Relaxed structures from a DFT study of these cases:
- MoO2Cl2 adsorbed on a full inhibitor layer of benzotriazole (bound by benzotriazole + NH2* → C6H4N3* + NH3; 3.4 per nm²) on amorphous Si3N4 with 4.3 NH2 and 4.3 NH per nm²
- the reaction [C6H4N3]* + MoO2Cl2 → Cl* + [C6H4N3]MoO2Cl at a full inhibitor layer of benzotriazole (bound by benzotriazole + NH2* → C6H4N3* + NH3; 3.4 per nm²) on amorphous Si3N4 with 4.3 NH2 and 4.3 NH per nm²
- the reaction N-H* + MoO2Cl2 → N-MoO2Cl* + HCl at a full inhibitor layer of benzotriazole (bound by benzotriazole + NH2* → C6H4N3* + NH3; 3.4 per nm²) on amorphous Si3N4 with 4.3 NH2 and 4.3 NH per nm²
- MoO2Cl2 adsorbed on a full inhibitor layer of benzotriazole (bound by benzotriazole + NH2* → C6H4N3* + NH3; 3.4 per nm²), less one molecule per cell, on amorphous Si3N4 with 4.3 NH2 and 4.3 NH per nm²
- the reaction [C6H4N3]* + MoO2Cl2 → Cl* + [C6H4N3]MoO2Cl at a full inhibitor layer of benzotriazole (bound by benzotriazole + NH2* → C6H4N3* + NH3; 3.4 per nm²), less one molecule per cell, on amorphous Si3N4 with 4.3 NH2 and 4.3 NH per nm²
- the reaction N-H* + MoO2Cl2 → N-MoO2Cl* + HCl at a full inhibitor layer of benzotriazole (bound by benzotriazole + NH2* → C6H4N3* + NH3; 3.4 per nm²), less one molecule per cell, on amorphous Si3N4 with 4.3 NH2 and 4.3 NH per nm²

They can include metastable forms and reference structures, such as a clean host or a free molecule. Learned potentials proposed many of the starting structures, and made any amorphous part.

A slab (C18Cl2H34MoN52O2Si31), relaxed in r2SCAN+rVV10 with the first 39 atoms held:
140
Lattice="10.7284 0 0 0.5929 10.8538 0 0 0 27.5" pbc="T T F"
H 2.188 4.547 6
H 5.754 2.33 6.18
H 10.494 4.261 6.169
H 3.997 7.335 6.398
H 6.981 8.052 6.417
H 3.483 2.948 6.589
H 6.258 10.457 6.727
H 5.228 4.859 6.786
Si 1.007 4.577 6.898
H 1.956 8.568 7.009
H 10.335 1.802 7.178
N 3.734 6.919 7.282
Si 5.192 1.868 7.478
N 3.711 2.662 7.536
N 8.811 6.255 7.483
H 2.967 10.382 7.474
N 5.474 0.144 7.553
H 8.732 0.884 7.605
H 11.187 8.916 7.608
N 0.959 6.191 7.706
Si 7.428 7.49 7.714
N 8.138 0.096 7.828
Si 4.791 5.75 7.882
Si 2.231 7.385 7.867
N 10.335 8.554 8.019
N 1.193 3.546 8.275
Si 10.277 6.88 8.401
N 3.258 10.443 8.433
Si 10.619 2.415 8.501
N 6.178 6.616 8.522
Si 6.697 0.455 8.707
N 6.376 2.136 8.839
Si 2.889 3.427 8.774
Si 9.291 9.658 8.783
Si 8.696 4.95 8.914
N 7.897 8.588 8.904
N 9.094 3.269 8.985
N 3.942 4.813 9.137
N 2.371 7.853 9.543
Si 2.259 0.794 9.616
N 0.536 1.136 9.565
Si 3.485 9.263 9.634
Si 7.501 3.025 9.84
N 9.809 5.954 9.783
N 7.271 4.737 9.884
N 3.075 2.261 9.995
N 4.979 8.632 10.018
Si 6.636 8.922 10.036
Si 6.42 6.193 10.213
N 7.1 10.532 10.343
N 9.644 10.509 10.324
Si 3.928 5.102 10.823
N 3.427 10.564 10.809
Si 10.527 0.255 10.903
Si 1.952 7.084 11.108
N 7.05 7.585 11.08
N 5.012 6.294 11.244
N 2.296 5.349 11.274
N 7.807 2.444 11.447
Si 10.034 5.748 11.444
Si 8.415 10.351 11.52
Si 3.68 2.445 11.608
N 4.638 3.798 11.586
Si 4.686 7.947 11.634
N 0.962 9.672 11.621
N 10.522 4.115 11.838
N 11.096 7.06 11.757
N 3.026 7.996 12.149
N 4.752 1.269 12.237
N 10.504 1.354 12.278
Si 9.424 2.756 12.301
Si 1.447 4.217 12.287
Si 4.393 10.704 12.259
N 8.94 8.862 12.393
H 5.11 4.018 12.46
N 8.691 5.985 12.463
Si 7.951 7.483 12.484
Si 10.63 8.576 12.454
Si 6.464 1.786 12.564
N 2.226 2.699 12.561
N 5.282 9.272 12.595
N 7.398 0.399 12.906
Si 2.135 9.361 12.863
Si 1.295 1.381 13.208
H 8.645 5.408 13.297
N 2.947 10.83 13.313
H 5.629 9.18 13.555
H 7.891 10.701 13.749
N 6.213 2.945 13.781
N 9.012 3.177 13.909
N 1.481 4.974 13.948
N 0.856 8.813 13.887
H 6.955 3.559 14.088
N 7.179 7.347 14.16
H 5.392 2.934 14.362
H 9.7 3.762 14.376
H 8.736 2.416 14.515
N 2.651 5.232 14.519
N 0.395 5.298 14.649
H 0.922 8.201 14.685
N 6.645 8.355 14.846
N 7.382 6.226 14.859
Cl 0.847 1.82 15.189
N 5.802 0.556 15.687
C 2.314 5.781 15.703
C 0.894 5.819 15.787
N 6.958 0.115 15.983
H 3.423 2.087 16.014
C 6.952 6.528 16.094
C 6.476 7.867 16.089
C 5.382 1.437 16.665
H 4.197 6.243 16.679
C 3.117 6.274 16.743
C 4.2 2.166 16.765
O 10.635 10.166 16.81
C 10.972 6.353 16.913
H 9.89 6.388 16.975
N 7.382 0.678 17.196
H 5.545 9.459 17.246
H 7.3 4.73 17.265
C 6.941 5.752 17.266
C 5.952 8.456 17.254
C 6.39 1.527 17.636
C 2.465 6.793 17.836
C 4.064 2.979 17.879
C 1.049 6.83 17.921
H 3.165 3.569 18
Mo 9.624 10.766 17.999
C 6.457 6.357 18.402
C 5.964 7.687 18.393
H 3.046 7.194 18.658
O 9.814 1.158 18.819
C 6.254 2.337 18.76
H 0.594 7.253 18.809
C 5.072 3.056 18.855
H 6.441 5.805 19.334
H 5.583 8.104 19.318
H 7.028 2.408 19.515
Cl 9.069 9.135 19.464
H 4.916 3.702 19.711

A slab (C12ClH30N49Si31), relaxed in r2SCAN+rVV10 with the first 39 atoms held:
123
Lattice="10.7284 0 0 0.5929 10.8538 0 0 0 27.5" pbc="T T F"
H 2.188 4.547 6
H 5.754 2.33 6.18
H 10.494 4.261 6.169
H 3.997 7.335 6.398
H 6.981 8.052 6.417
H 3.483 2.948 6.589
H 6.258 10.457 6.727
H 5.228 4.859 6.786
Si 1.007 4.577 6.898
H 1.956 8.568 7.009
H 10.335 1.802 7.178
N 3.734 6.919 7.282
Si 5.192 1.868 7.478
N 3.711 2.662 7.536
N 8.811 6.255 7.483
H 2.967 10.382 7.474
N 5.474 0.144 7.553
H 8.732 0.884 7.605
H 11.187 8.916 7.608
N 0.959 6.191 7.706
Si 7.428 7.49 7.714
N 8.138 0.096 7.828
Si 4.791 5.75 7.882
Si 2.231 7.385 7.867
N 10.335 8.554 8.019
N 1.193 3.546 8.275
Si 10.277 6.88 8.401
N 3.258 10.443 8.433
Si 10.619 2.415 8.501
N 6.178 6.616 8.522
Si 6.697 0.455 8.707
N 6.376 2.136 8.839
Si 2.889 3.427 8.774
Si 9.291 9.658 8.783
Si 8.696 4.95 8.914
N 7.897 8.588 8.904
N 9.094 3.269 8.985
N 3.942 4.813 9.137
N 2.371 7.853 9.543
Si 2.263 0.797 9.615
N 0.542 1.142 9.564
Si 3.482 9.262 9.635
Si 7.499 3.023 9.845
N 9.806 5.956 9.786
N 7.272 4.737 9.888
N 3.078 2.265 9.999
N 4.977 8.634 10.024
Si 6.634 8.922 10.033
Si 6.419 6.192 10.212
N 7.098 10.532 10.339
N 9.643 10.532 10.315
Si 3.926 5.098 10.824
N 3.428 10.565 10.804
Si 10.529 0.266 10.901
Si 1.954 7.081 11.107
N 7.042 7.586 11.077
N 5.009 6.291 11.242
N 2.295 5.345 11.271
Si 10.033 5.75 11.45
N 7.796 2.443 11.457
Si 8.417 10.361 11.509
Si 3.676 2.445 11.617
N 4.641 3.797 11.6
Si 4.687 7.941 11.635
N 0.967 9.676 11.6
N 10.518 4.115 11.841
N 11.099 7.061 11.755
N 3.026 8.001 12.143
N 4.746 1.263 12.238
N 10.501 1.358 12.28
Si 9.419 2.758 12.311
Si 1.444 4.221 12.296
Si 4.384 10.702 12.253
Si 10.633 8.586 12.433
N 8.949 8.87 12.354
H 5.081 4.044 12.482
N 8.697 6.003 12.479
Si 7.958 7.502 12.472
Si 6.458 1.777 12.575
N 2.224 2.704 12.571
N 5.278 9.269 12.603
N 7.388 0.386 12.91
Si 2.131 9.366 12.852
Si 1.292 1.383 13.223
H 8.589 5.375 13.269
N 2.946 10.829 13.306
H 5.619 9.193 13.557
H 7.838 10.65 13.722
N 6.189 2.847 13.866
N 8.992 3.202 13.906
N 1.463 5.028 13.931
N 0.843 8.837 13.871
N 7.185 7.47 14.128
H 6.865 3.54 14.153
H 5.305 2.88 14.345
H 9.695 3.767 14.376
N 2.594 5.53 14.41
H 8.676 2.463 14.519
N 0.365 5.253 14.651
N 7.004 6.301 14.742
H 0.906 8.228 14.673
N 6.989 8.559 14.881
Cl 0.844 1.795 15.192
C 2.212 6.153 15.543
C 0.809 5.971 15.699
C 6.666 6.642 15.998
C 6.648 8.061 16.085
H 4.006 7.1 16.322
C 2.944 6.938 16.449
C 10.838 6.551 16.771
H 9.768 6.416 16.882
H 6.39 4.756 17.043
C 6.376 5.837 17.113
C 6.319 8.711 17.287
H 6.295 9.791 17.353
C 2.242 7.507 17.485
C 0.845 7.314 17.647
H 2.766 8.134 18.197
C 6.069 6.489 18.282
C 6.038 7.907 18.366
H 11.077 7.796 18.48
H 5.834 5.914 19.168
H 5.784 8.362 19.316
